Relaxed structures: P6/mmm TaB2(10-11) on Fm-3m KBr(110)

9 cells of TaB2(10-11) on 4 of KBr(110), with [1-210] along [1-10]; the film is strained by +2.6% and +0.1% in the plane and −0.1% along its normal. The learned potential PET-MAD placed the film on the substrate, for up to three pairs of terminations. DFT then relaxed up to 6 Å on each side of the interface, with the rest of the substrate held and the rest of the film rigid, and the same atoms of each slab alone.

The interface (108 B, 32 Br, 32 K and 54 Ta atoms), relaxed in r2SCAN+rVV10:
226
Lattice="-9.2563 0 0 -4.6282 -13.0904 0 0 0 43.2" pbc="T T F"
K -11.577 -9.823 6.747
K -6.949 -9.823 6.747
Br -11.559 -6.549 6.684
Br -6.93 -6.549 6.684
K -6.949 -3.278 6.747
K -2.32 -3.278 6.747
Br -6.93 -0.004 6.684
Br -2.302 -0.004 6.684
K -9.251 -6.545 8.919
K -4.623 -6.545 8.919
K -9.251 0.001 8.919
K -4.623 0.001 8.919
Br -9.259 -9.816 8.954
Br -4.631 -9.816 8.954
Br -9.259 -3.271 8.954
Br -4.631 -3.271 8.954
K -11.57 -9.818 11.28
K -6.942 -9.818 11.28
Br -6.942 -6.545 11.28
Br -2.314 -6.545 11.28
K -6.942 -3.273 11.28
K -2.314 -3.273 11.28
Br -6.942 0 11.28
Br -2.314 0 11.28
Br -9.256 -9.818 13.595
Br -4.628 -9.818 13.595
K -9.256 -6.545 13.595
K -4.628 -6.545 13.595
Br -9.256 -3.273 13.595
Br -4.628 -3.273 13.595
K -4.628 0 13.595
K 0 0 13.595
K -11.57 -9.818 15.909
K -6.942 -9.818 15.909
Br -6.942 -6.545 15.909
Br -2.314 -6.545 15.909
K -6.942 -3.273 15.909
K -2.314 -3.273 15.909
Br -6.942 0 15.909
Br -2.314 0 15.909
Br -9.256 -9.818 18.223
Br -4.628 -9.818 18.223
K -9.256 -6.545 18.223
K -4.628 -6.545 18.223
Br -9.256 -3.273 18.223
Br -4.628 -3.273 18.223
K -4.628 0 18.223
K 0 0 18.223
Br -6.94 -6.631 20.428
Br -11.52 -13.051 20.496
K -11.505 -9.752 20.466
Br -2.354 -6.534 20.471
K -6.907 -3.316 20.514
Br -7.008 -13.031 20.615
K -6.905 -9.807 20.67
K -2.486 -3.283 20.677
Br -9.249 -3.266 22.529
K -9.232 -6.362 22.623
K -4.708 -6.839 22.709
K -9.171 -0.031 22.715
K -9.375 -12.688 22.832
Br -4.148 -9.794 22.975
Br -9.432 -9.434 22.997
Br -4.939 -3.879 23.035
B -6.721 -6.694 25.547
B -11.348 -11.109 25.583
B -8.257 -11.087 25.605
B -5.178 -11.097 25.623
B -9.801 -6.657 25.595
B -3.628 -6.666 25.578
B -8.266 -2.289 25.609
B -5.169 -2.265 25.629
B -2.088 -2.319 25.608
B -6.718 -11.7 25.674
B -11.346 -7.311 25.798
Ta -9.8 -9.216 25.902
Ta -3.633 -9.226 25.911
B -8.257 -7.315 25.936
B -5.177 -7.316 25.926
Ta -5.17 -4.779 25.922
B -12.889 -11.708 25.965
B -9.803 -11.702 25.958
Ta -6.717 -9.242 25.983
Ta -8.258 -4.81 25.993
Ta -2.084 -4.834 25.997
B -9.805 -2.937 25.994
B -6.721 -2.92 25.958
B -3.626 -2.922 26.025
Ta -6.719 -0.477 26.037
Ta -3.602 -0.458 26.052
Ta -0.572 -0.461 26.057
B -9.801 -12.82 27.65
B -11.343 -8.489 27.582
B -8.264 -8.475 27.588
B -5.168 -8.47 27.586
B -9.8 -4.098 27.623
B -6.709 -4.105 27.609
B -3.64 -4.099 27.611
B -12.89 -12.822 27.652
B -6.717 -12.849 27.69
Ta -6.707 -6.57 27.939
Ta -8.263 -10.954 27.985
Ta -5.172 -10.952 27.996
Ta -11.341 -10.941 27.962
Ta -9.803 -6.593 27.967
Ta -3.637 -6.585 27.952
Ta -8.256 -2.232 28.014
Ta -5.173 -2.225 28.027
Ta -2.091 -2.235 28.012
B -9.803 -9.061 28.272
B -6.717 -9.062 28.272
B -3.631 -9.059 28.271
B -8.258 -4.7 28.292
B -5.174 -4.699 28.284
B -2.091 -4.708 28.288
B -6.719 -0.331 28.307
B -3.635 -0.334 28.321
B -0.546 -0.335 28.324
B -9.798 -10.233 29.679
B -6.718 -10.229 29.684
B -3.635 -10.233 29.679
B -8.262 -5.88 29.677
B -5.174 -5.878 29.68
B -2.092 -5.879 29.677
B -6.719 -1.5 29.704
B -3.636 -1.505 29.707
B -0.543 -1.507 29.706
Ta -11.347 -8.352 30.028
Ta -8.259 -8.35 30.03
Ta -5.178 -8.35 30.027
Ta -9.808 -3.999 30.034
Ta -6.72 -3.996 30.029
Ta -3.631 -3.999 30.034
Ta -12.887 -12.707 30.057
Ta -9.808 -12.71 30.056
Ta -6.722 -12.713 30.059
B -11.348 -10.812 30.37
B -8.263 -10.812 30.37
B -5.177 -10.812 30.37
B -9.806 -6.448 30.37
B -6.72 -6.448 30.37
B -3.635 -6.448 30.37
B -8.263 -2.085 30.37
B -5.177 -2.085 30.37
B -2.092 -2.085 30.37
B -11.348 -11.958 31.753
B -8.263 -11.958 31.753
B -5.177 -11.958 31.753
B -9.806 -7.595 31.753
B -6.72 -7.595 31.753
B -3.635 -7.595 31.753
B -8.263 -3.231 31.753
B -5.177 -3.231 31.753
B -2.092 -3.231 31.753
Ta -9.805 -10.053 32.099
Ta -6.72 -10.053 32.099
Ta -3.634 -10.053 32.099
Ta -8.262 -5.69 32.099
Ta -5.177 -5.69 32.099
Ta -2.092 -5.69 32.099
Ta -6.72 -1.326 32.099
Ta -3.634 -1.326 32.099
Ta -0.549 -1.326 32.099
B -12.891 -12.525 32.441
B -9.805 -12.525 32.441
B -6.72 -12.525 32.441
B -11.348 -8.161 32.441
B -8.263 -8.161 32.441
B -5.177 -8.161 32.441
B -9.805 -3.798 32.441
B -6.72 -3.798 32.441
B -3.635 -3.798 32.441
B -11.348 -9.331 33.825
B -8.263 -9.331 33.825
B -5.178 -9.331 33.825
B -9.806 -4.968 33.825
B -6.72 -4.968 33.825
B -3.635 -4.968 33.825
B -8.263 -0.604 33.825
B -5.177 -0.604 33.825
B -2.092 -0.604 33.825
Ta -11.347 -11.793 34.148
Ta -8.261 -11.793 34.148
Ta -5.176 -11.793 34.148
Ta -9.804 -7.43 34.148
Ta -6.719 -7.43 34.148
Ta -3.633 -7.43 34.148
Ta -8.261 -3.066 34.148
Ta -5.176 -3.066 34.148
Ta -2.091 -3.066 34.148
B -9.805 -9.932 34.508
B -6.72 -9.932 34.508
B -3.634 -9.932 34.508
B -8.262 -5.568 34.508
B -5.177 -5.568 34.508
B -2.091 -5.568 34.508
B -6.72 -1.205 34.508
B -3.634 -1.205 34.508
B -0.549 -1.205 34.508
Ta -11.347 -9.173 36.137
Ta -8.262 -9.173 36.137
Ta -5.177 -9.173 36.137
Ta -9.805 -4.81 36.137
Ta -6.719 -4.81 36.137
Ta -3.634 -4.81 36.137
Ta -8.262 -0.446 36.137
Ta -5.177 -0.446 36.137
Ta -2.091 -0.446 36.137
B -12.89 -11.062 36.186
B -9.805 -11.062 36.186
B -6.719 -11.062 36.186
B -11.347 -6.699 36.186
B -8.262 -6.699 36.186
B -5.176 -6.699 36.186
B -9.805 -2.335 36.186
B -6.719 -2.335 36.186
B -3.634 -2.335 36.186
B -11.347 -11.72 36.531
B -8.262 -11.72 36.531
B -5.176 -11.72 36.531
B -9.805 -7.356 36.531
B -6.719 -7.356 36.531
B -3.634 -7.356 36.531
B -8.262 -2.993 36.531
B -5.176 -2.993 36.531
B -2.091 -2.993 36.531

The strained slab of P6/mmm TaB2(10-11) alone (108 B and 54 Ta atoms), relaxed in r2SCAN+rVV10:
162
Lattice="-9.2563 0 0 -4.6282 -13.0904 0 0 0 24" pbc="T T F"
B -11.343 -11.034 6.519
B -8.258 -11.034 6.52
B -5.172 -11.034 6.52
B -9.8 -6.671 6.52
B -6.715 -6.671 6.52
B -3.629 -6.671 6.52
B -8.258 -2.307 6.52
B -5.172 -2.307 6.519
B -2.087 -2.307 6.519
B -12.886 -11.67 6.825
B -9.8 -11.67 6.825
B -6.715 -11.669 6.827
B -11.343 -7.306 6.826
B -8.258 -7.306 6.826
B -5.172 -7.306 6.824
B -9.8 -2.943 6.825
B -6.715 -2.943 6.825
B -3.629 -2.943 6.824
Ta -9.798 -9.188 6.939
Ta -6.713 -9.188 6.939
Ta -3.627 -9.188 6.939
Ta -8.256 -4.825 6.939
Ta -5.17 -4.825 6.939
Ta -2.085 -4.825 6.939
Ta -6.713 -0.461 6.939
Ta -3.627 -0.461 6.939
Ta -0.542 -0.461 6.939
B -12.885 -12.814 8.566
B -9.8 -12.814 8.566
B -6.714 -12.814 8.566
B -11.342 -8.451 8.566
B -8.257 -8.451 8.566
B -5.172 -8.451 8.566
B -9.8 -4.087 8.566
B -6.714 -4.087 8.566
B -3.629 -4.087 8.566
Ta -11.342 -10.941 8.925
Ta -8.256 -10.941 8.925
Ta -5.171 -10.941 8.925
Ta -9.799 -6.577 8.925
Ta -6.714 -6.577 8.925
Ta -3.628 -6.577 8.925
Ta -8.256 -2.214 8.925
Ta -5.171 -2.214 8.925
Ta -2.085 -2.214 8.925
B -9.801 -9.049 9.234
B -6.716 -9.049 9.234
B -3.63 -9.049 9.234
B -8.258 -4.686 9.234
B -5.173 -4.686 9.234
B -2.087 -4.686 9.234
B -6.716 -0.322 9.234
B -3.63 -0.322 9.234
B -0.545 -0.322 9.234
B -9.801 -10.223 10.627
B -6.715 -10.223 10.627
B -3.63 -10.223 10.627
B -8.258 -5.86 10.627
B -5.173 -5.86 10.627
B -2.087 -5.86 10.627
B -6.715 -1.496 10.627
B -3.63 -1.496 10.627
B -0.544 -1.496 10.627
Ta -12.887 -12.703 10.979
Ta -9.802 -12.703 10.979
Ta -6.717 -12.703 10.979
Ta -11.345 -8.34 10.979
Ta -8.259 -8.34 10.979
Ta -5.174 -8.339 10.979
Ta -9.802 -3.976 10.979
Ta -6.717 -3.976 10.979
Ta -3.631 -3.976 10.979
B -11.346 -10.798 11.31
B -8.26 -10.798 11.31
B -5.175 -10.798 11.31
B -9.803 -6.434 11.31
B -6.717 -6.434 11.31
B -3.632 -6.434 11.31
B -8.26 -2.071 11.31
B -5.175 -2.071 11.31
B -2.089 -2.071 11.31
B -11.346 -11.944 12.693
B -8.26 -11.944 12.693
B -5.175 -11.944 12.693
B -9.803 -7.58 12.693
B -6.717 -7.58 12.693
B -3.632 -7.58 12.693
B -8.26 -3.217 12.693
B -5.175 -3.217 12.693
B -2.089 -3.217 12.693
Ta -9.803 -10.039 13.039
Ta -6.717 -10.039 13.039
Ta -3.632 -10.039 13.039
Ta -8.26 -5.676 13.039
Ta -5.175 -5.676 13.039
Ta -2.089 -5.676 13.039
Ta -6.717 -1.312 13.039
Ta -3.632 -1.312 13.039
Ta -0.546 -1.312 13.039
B -12.888 -12.511 13.381
B -9.803 -12.511 13.381
B -6.717 -12.511 13.381
B -11.346 -8.147 13.381
B -8.26 -8.147 13.381
B -5.175 -8.147 13.381
B -9.803 -3.784 13.381
B -6.717 -3.784 13.381
B -3.632 -3.784 13.381
B -11.346 -9.317 14.765
B -8.26 -9.317 14.765
B -5.175 -9.317 14.765
B -9.803 -4.954 14.765
B -6.718 -4.954 14.765
B -3.632 -4.954 14.765
B -8.26 -0.59 14.765
B -5.175 -0.59 14.765
B -2.09 -0.59 14.765
Ta -11.344 -11.779 15.088
Ta -8.259 -11.779 15.088
Ta -5.173 -11.779 15.088
Ta -9.802 -7.416 15.088
Ta -6.716 -7.416 15.088
Ta -3.631 -7.416 15.088
Ta -8.259 -3.052 15.088
Ta -5.173 -3.052 15.088
Ta -2.088 -3.052 15.088
B -9.802 -9.918 15.448
B -6.717 -9.918 15.448
B -3.631 -9.918 15.448
B -8.26 -5.554 15.448
B -5.174 -5.554 15.448
B -2.089 -5.554 15.448
B -6.717 -1.191 15.448
B -3.631 -1.191 15.448
B -0.546 -1.191 15.448
B -12.887 -11.048 17.126
B -9.802 -11.048 17.126
B -6.717 -11.048 17.126
Ta -11.345 -9.159 17.077
Ta -8.259 -9.159 17.077
Ta -5.174 -9.159 17.077
B -11.345 -6.685 17.126
B -8.259 -6.685 17.126
B -5.174 -6.685 17.126
Ta -9.802 -4.796 17.077
Ta -6.717 -4.796 17.077
Ta -3.631 -4.796 17.077
B -9.802 -2.321 17.126
B -6.717 -2.321 17.126
B -3.631 -2.321 17.126
Ta -8.259 -0.432 17.077
Ta -5.174 -0.432 17.077
Ta -2.088 -0.432 17.077
B -11.345 -11.706 17.471
B -8.259 -11.706 17.471
B -5.174 -11.706 17.471
B -9.802 -7.342 17.471
B -6.717 -7.342 17.471
B -3.631 -7.342 17.471
B -8.259 -2.979 17.471
B -5.174 -2.979 17.471
B -2.088 -2.979 17.471
